Relaxed structures: R32 Ga7Te10(01-12) on F-43m GaAs(110)

1 cell of Ga7Te10(01-12) on 6 of GaAs(110), with [01-1-1] along [1-1-1]; the film is strained by −3.8% and −4.3% in the plane and +2.5% along its normal. The learned potential PET-MAD placed the film on the substrate, for up to three pairs of terminations. DFT then relaxed up to 6 Å on each side of the interface, with the rest of the substrate held and the rest of the film rigid, and the same atoms of each slab alone.

The interface (72 As, 128 Ga and 80 Te atoms), relaxed in r2SCAN+rVV10:
280
Lattice="7.9899 5.6497 0 -7.9899 11.2994 0 0 0 67.2" pbc="T T F"
As -0.008 1.229 6.768
As -4.003 6.878 6.768
As -0.008 6.878 6.768
As 3.987 6.878 6.768
As -4.003 12.528 6.768
As -0.008 12.528 6.768
Ga 1.99 2.421 7.437
Ga -2.005 8.071 7.437
Ga 1.99 8.071 7.437
Ga 5.985 8.071 7.437
Ga -2.005 13.72 7.437
Ga 1.99 13.72 7.437
Ga -0.001 0.015 8.921
Ga -3.996 5.665 8.921
Ga -0.001 5.665 8.921
Ga 3.994 5.665 8.921
Ga -3.996 11.314 8.921
Ga -0.001 11.314 8.921
As -2 4.246 9.021
As 1.995 4.246 9.021
As 5.99 4.246 9.021
As -5.995 9.896 9.021
As -2 9.896 9.021
As 1.995 9.896 9.021
As -0.001 1.387 10.987
Ga 1.997 2.811 11.018
As -3.996 7.037 10.987
As -0.001 7.037 10.987
As 3.994 7.037 10.987
Ga -1.998 8.46 11.018
Ga 1.997 8.46 11.018
Ga 5.992 8.46 11.018
As -3.996 12.687 10.987
As -0.001 12.687 10.987
Ga -1.998 14.11 11.018
Ga 1.997 14.11 11.018
Ga 0 0 13
As -1.998 4.237 13
As 1.998 4.237 13
As 5.992 4.237 13
Ga -3.995 5.65 13
Ga 0 5.65 13
Ga 3.995 5.65 13
As -5.992 9.887 13
As -1.997 9.887 13
As 1.997 9.887 13
Ga -3.995 11.299 13
Ga 0 11.299 13
As 0 1.412 14.998
Ga -1.997 2.825 14.998
Ga 1.998 2.825 14.998
As -3.995 7.062 14.998
As 0 7.062 14.998
As 3.995 7.062 14.998
Ga -5.992 8.475 14.998
Ga -1.998 8.475 14.998
Ga 1.998 8.475 14.998
As -3.995 12.712 14.998
As 0 12.712 14.998
Ga -1.998 14.124 14.998
Ga 0 0 16.995
As -1.998 4.237 16.995
As 1.998 4.237 16.995
As 5.992 4.237 16.995
Ga -3.995 5.65 16.995
Ga 0 5.65 16.995
Ga 3.995 5.65 16.995
As -5.992 9.887 16.995
As -1.997 9.887 16.995
As 1.997 9.887 16.995
Ga -3.995 11.299 16.995
Ga 0 11.299 16.995
As 0 1.412 18.993
Ga -1.997 2.825 18.993
Ga 1.998 2.825 18.993
As -3.995 7.062 18.993
As 0 7.062 18.993
As 3.995 7.062 18.993
Ga -5.992 8.475 18.993
Ga -1.998 8.475 18.993
Ga 1.998 8.475 18.993
As -3.995 12.712 18.993
As 0 12.712 18.993
Ga -1.998 14.124 18.993
Ga 0 0 20.99
As -1.998 4.237 20.99
As 1.998 4.237 20.99
As 5.992 4.237 20.99
Ga -3.995 5.65 20.99
Ga 0 5.65 20.99
Ga 3.995 5.65 20.99
As -5.992 9.887 20.99
As -1.997 9.887 20.99
As 1.997 9.887 20.99
Ga -3.995 11.299 20.99
Ga 0 11.299 20.99
As 0 1.412 22.988
Ga -1.997 2.825 22.988
Ga 1.998 2.825 22.988
As -3.995 7.062 22.988
As 0 7.062 22.988
As 3.995 7.062 22.988
Ga -5.992 8.475 22.988
Ga -1.998 8.475 22.988
Ga 1.998 8.475 22.988
As -3.995 12.712 22.988
As 0 12.712 22.988
Ga -1.998 14.124 22.988
Ga -3.995 11.26 24.927
Ga -0.001 0.011 25.002
As -1.975 4.218 24.987
As 1.967 4.23 24.997
Ga -3.966 5.638 24.966
Ga 3.976 5.633 24.98
Ga -0.006 5.675 24.994
As -6 9.889 24.957
As -1.975 9.873 25.022
As 2.035 9.857 25.01
Ga 0.047 11.264 24.968
As -1.993 15.526 25.001
As -4.07 12.793 26.836
As -3.984 7.077 26.945
Ga -1.972 14.007 26.939
As 4.002 7.026 26.965
As 0.05 7.107 27.026
Ga 5.987 8.437 26.993
Ga -5.964 8.51 26.964
As 0.075 12.693 26.951
As 0.001 1.371 27.051
Ga 1.936 2.931 27.095
Ga -1.98 8.469 27.065
Ga 2.06 8.539 27.104
Ga -4.128 11.07 28.45
Ga 0.074 5.239 28.575
Ga 4.024 11.111 28.76
Ga 0.003 16.578 28.797
Ga 3.978 5.595 28.949
Ga 0.32 11.301 28.937
As -1.968 4.082 29.035
As -1.936 10.149 28.981
As -2.081 15.256 29.003
As -5.938 9.665 29.132
As 2.05 4.078 29.263
As 2.089 9.693 29.264
Ga 4.72 6.74 31.002
Te -3.48 6.885 31.027
Ga -2.754 9.375 31.123
Te 0.354 12.6 31.414
Ga -1.459 14.492 31.37
Te 7.227 5.699 31.626
Te 5.112 9.075 32.032
Te -4.965 10.562 32.194
Ga -5.377 7.912 32.526
Te 3.209 5.258 32.612
Te -0.667 6.049 33.108
Te -1.26 9.865 33.298
Ga 1.676 7.026 33.383
Te -2.868 13.821 33.725
Te 1.265 2.427 33.758
Ga -0.316 0.504 34.241
Ga -3.365 11.242 34.214
Ga 4.666 8.516 34.461
Ga -2.064 7.74 34.611
Te 2.12 9.106 34.806
Te -4.55 7.114 34.876
Ga 0.074 4.305 34.967
Te 0.814 15.434 35.29
Te 5.322 6.155 35.403
Ga -1.283 14.076 35.933
Te 0.175 11.864 36.167
Te -2.158 4.335 36.332
Te 1.99 5.182 36.552
Te -4.024 10.926 36.728
Ga 1.464 7.73 36.993
Te -1.163 7.87 37.139
Ga 6.295 7.604 37.363
Ga -1.627 10.427 37.416
Te 0.72 1.495 38.021
Te -2.708 14.802 38.029
Ga 1.042 12.297 38.637
Ga 1.069 3.927 38.684
Te 3.304 11.018 38.911
Ga 2.573 8.488 39.054
Te 1.388 14.72 39.325
Te 4.8 7.15 39.494
Te -0.998 5.148 39.809
Te -0.899 11.039 39.903
Ga -2.406 13.184 40.017
Te -4.61 11.841 40.538
Te 2.726 4.363 40.734
Ga -1.799 3.032 41.149
Te -2.764 8.117 41.109
Te 1.185 8.312 41.353
Ga 3.639 11.8 41.425
Ga 0.715 5.77 41.74
Ga 0.749 14.258 41.763
Ga 2.064 2.212 42.072
Te -1.805 14.672 42.141
Ga -3.824 10.084 42.349
Te -0.315 1.364 42.391
Te 1.399 11.892 42.773
Te 4.787 10.006 42.957
Ga 2.781 8.388 43.483
Te 4.295 6.242 43.599
Te -6.086 10.022 43.692
Te -1.922 10.89 44.001
Te 0.054 5.335 44.177
Ga -2.448 13.438 44.443
Te 2.914 2.279 44.588
Ga 2.383 13.312 44.812
Ga 2.451 4.836 44.865
Te -3.192 7.203 45.47
Te 1.37 9.211 45.478
Ga 5.12 6.706 46.087
Ga -2.843 9.636 46.133
Te 7.381 5.427 46.36
Ga -1.339 14.196 46.503
Te 5.466 9.129 46.775
Te 0.888 12.858 46.943
Te -4.91 10.857 47.258
Te 3.179 5.448 47.352
Ga 1.672 7.593 47.466
Te -0.532 6.25 47.988
Te -1.186 10.071 48.183
Te 1.314 2.526 48.558
Ga -5.711 8.741 48.598
Te -2.727 14.02 48.803
Ga -0.273 0.559 48.874
Ga 4.827 8.667 49.212
Ga -3.197 11.479 49.189
Ga -1.847 7.921 49.521
Te 2.272 9.081 49.59
Ga 0.253 4.493 49.798
Te -4.227 7.072 49.84
Te 5.477 6.301 50.222
Te -7.115 10.065 50.406
Ga -1.131 14.097 50.932
Te 0.382 11.95 51.049
Te -2.008 4.431 51.142
Te 2.155 5.299 51.45
Te -3.858 11.043 51.627
Ga 1.63 7.847 51.892
Te -0.997 7.988 52.037
Ga 6.461 7.721 52.261
Ga -1.461 10.544 52.315
Te 0.886 1.612 52.919
Te -2.542 14.92 52.928
Ga 1.208 12.414 53.536
Ga 1.235 4.045 53.582
Te 3.469 11.135 53.809
Ga 2.739 8.605 53.952
Te -6.436 9.187 54.224
Te 4.966 7.267 54.392
Te -0.832 5.265 54.707
Te -0.721 11.108 54.78
Ga -2.21 13.271 54.878
Te 2.888 4.436 55.642
Te -4.327 11.868 55.581
Ga -1.643 3.152 56.079
Te -2.56 8.207 56.171
Ga -4.263 6.312 56.328
Te 1.447 8.445 56.291
Ga 0.894 5.934 56.596
Ga 1.062 14.419 56.746
Ga 2.178 2.238 56.934
Te -1.575 14.893 56.897
Te -0.195 1.422 57.293
Te 1.4 11.927 57.441
Ga -3.617 10.096 57.569
Te -3.032 4.555 57.886
Ga 3.072 8.451 58.485
Ga -2.548 13.163 58.547
Te -5.901 10.051 58.73
Te 4.681 6.452 58.914
Te 0.26 5.501 59.059
Te -1.689 10.906 59.161
Ga 2.725 4.96 59.261
Te 3.075 2.388 59.502
Ga 2.812 11.533 59.907
Te 1.602 9.134 60.435

The strained slab of R32 Ga7Te10(01-12) alone (56 Ga and 80 Te atoms), relaxed in r2SCAN+rVV10:
136
Lattice="7.9899 5.6497 0 -7.9899 11.2994 0 0 0 44.8" pbc="T T F"
Te -3.087 7.349 7.41
Ga -2.659 9.755 8.22
Te 0.793 12.643 8.417
Te 7.327 5.314 8.518
Te 2.954 5.246 8.812
Ga 5.11 6.538 8.808
Te 5.138 9.071 8.928
Ga -4.887 7.827 9.242
Te -4.97 10.606 9.338
Ga -0.487 14.256 9.896
Te -0.687 6.091 10.164
Ga 1.715 6.893 10.25
Te -1.142 10.027 10.464
Te 1.308 2.452 10.813
Te -2.841 13.831 11.003
Ga -0.276 0.507 11.078
Ga -3.336 11.232 11.331
Ga 4.755 8.6 11.431
Te -4.359 6.987 11.642
Ga -1.957 7.858 11.691
Te 2.17 8.939 11.728
Ga 0.112 4.347 12.022
Te 0.796 15.283 12.064
Te 5.401 6.196 12.342
Ga -1.272 13.969 13.161
Te 0.271 11.813 13.253
Te -2.142 4.34 13.364
Te 2.022 5.184 13.639
Te -3.992 10.928 13.815
Ga 1.496 7.732 14.08
Te -1.131 7.873 14.226
Ga 6.327 7.606 14.45
Ga -1.595 10.429 14.503
Te 0.752 1.497 15.108
Te -2.676 14.805 15.116
Ga 1.074 12.299 15.724
Ga 1.101 3.93 15.771
Te 3.335 11.02 15.998
Ga 2.605 8.49 16.141
Te 1.42 14.722 16.412
Te 4.832 7.152 16.581
Te -0.966 5.151 16.895
Te -0.867 11.042 16.99
Ga -2.374 13.187 17.104
Te -4.578 11.843 17.625
Te 2.758 4.365 17.821
Ga -1.768 3.035 18.236
Te -2.732 8.119 18.196
Te 1.217 8.314 18.44
Ga -4.319 6.153 18.511
Ga 0.747 5.772 18.827
Ga 0.781 14.261 18.85
Ga 2.096 2.215 19.159
Te -1.774 14.675 19.228
Ga -3.792 10.087 19.436
Te -0.283 1.366 19.478
Te 1.431 11.895 19.86
Te 4.819 10.009 20.044
Ga 2.812 8.391 20.57
Te 4.326 6.244 20.686
Te -6.054 10.024 20.779
Te -1.89 10.892 21.088
Te 0.086 5.337 21.264
Ga -2.416 13.441 21.529
Te 2.946 2.282 21.675
Ga 2.415 13.314 21.899
Ga 2.483 4.838 21.952
Te -3.16 7.205 22.557
Te 1.402 9.214 22.565
Ga 5.152 6.708 23.173
Ga -2.811 9.638 23.22
Te 7.413 5.429 23.447
Ga -1.307 14.198 23.59
Te 5.498 9.131 23.861
Te 0.92 12.861 24.03
Te -4.878 10.859 24.345
Te 3.211 5.45 24.439
Ga 1.704 7.596 24.553
Te -0.5 6.252 25.075
Te -1.154 10.074 25.27
Te 1.346 2.528 25.645
Ga -5.679 8.743 25.685
Te -2.695 14.022 25.89
Ga -0.241 0.562 25.96
Ga 4.858 8.67 26.299
Ga -3.165 11.481 26.276
Ga -1.816 7.923 26.608
Te 2.304 9.084 26.677
Ga 0.285 4.496 26.885
Te -4.195 7.074 26.927
Te 5.509 6.304 27.309
Te -7.083 10.067 27.493
Ga -1.1 14.099 28.019
Te 0.414 11.953 28.135
Te -1.976 4.433 28.228
Te 2.187 5.301 28.537
Te -3.826 11.045 28.713
Ga 1.662 7.85 28.979
Te -0.966 7.99 29.124
Ga 6.493 7.723 29.348
Ga -1.429 10.546 29.401
Te 0.918 1.614 30.006
Te -2.51 14.922 30.014
Ga 1.24 12.417 30.622
Ga 1.267 4.047 30.669
Te 3.501 11.137 30.896
Ga 2.771 8.607 31.039
Te -6.404 9.189 31.311
Te 4.997 7.27 31.479
Te -0.801 5.268 31.794
Te -0.689 11.11 31.867
Ga -2.179 13.274 31.965
Te 2.92 4.438 32.729
Te -4.295 11.871 32.668
Ga -1.611 3.154 33.166
Te -2.528 8.209 33.258
Ga -4.232 6.315 33.415
Te 1.479 8.447 33.378
Ga 0.926 5.937 33.683
Ga 1.094 14.421 33.833
Ga 2.209 2.24 34.02
Te -1.543 14.896 33.984
Te -0.163 1.425 34.38
Te 1.432 11.929 34.528
Ga -3.585 10.099 34.656
Te -3 4.557 34.973
Ga 3.104 8.454 35.572
Ga -2.516 13.165 35.634
Te -5.869 10.053 35.817
Te 4.713 6.455 36.001
Te 0.292 5.503 36.145
Te -1.658 10.909 36.248
Ga 2.757 4.963 36.348
Te 3.107 2.391 36.589
Ga 2.844 11.535 36.994
Te 1.634 9.136 37.522
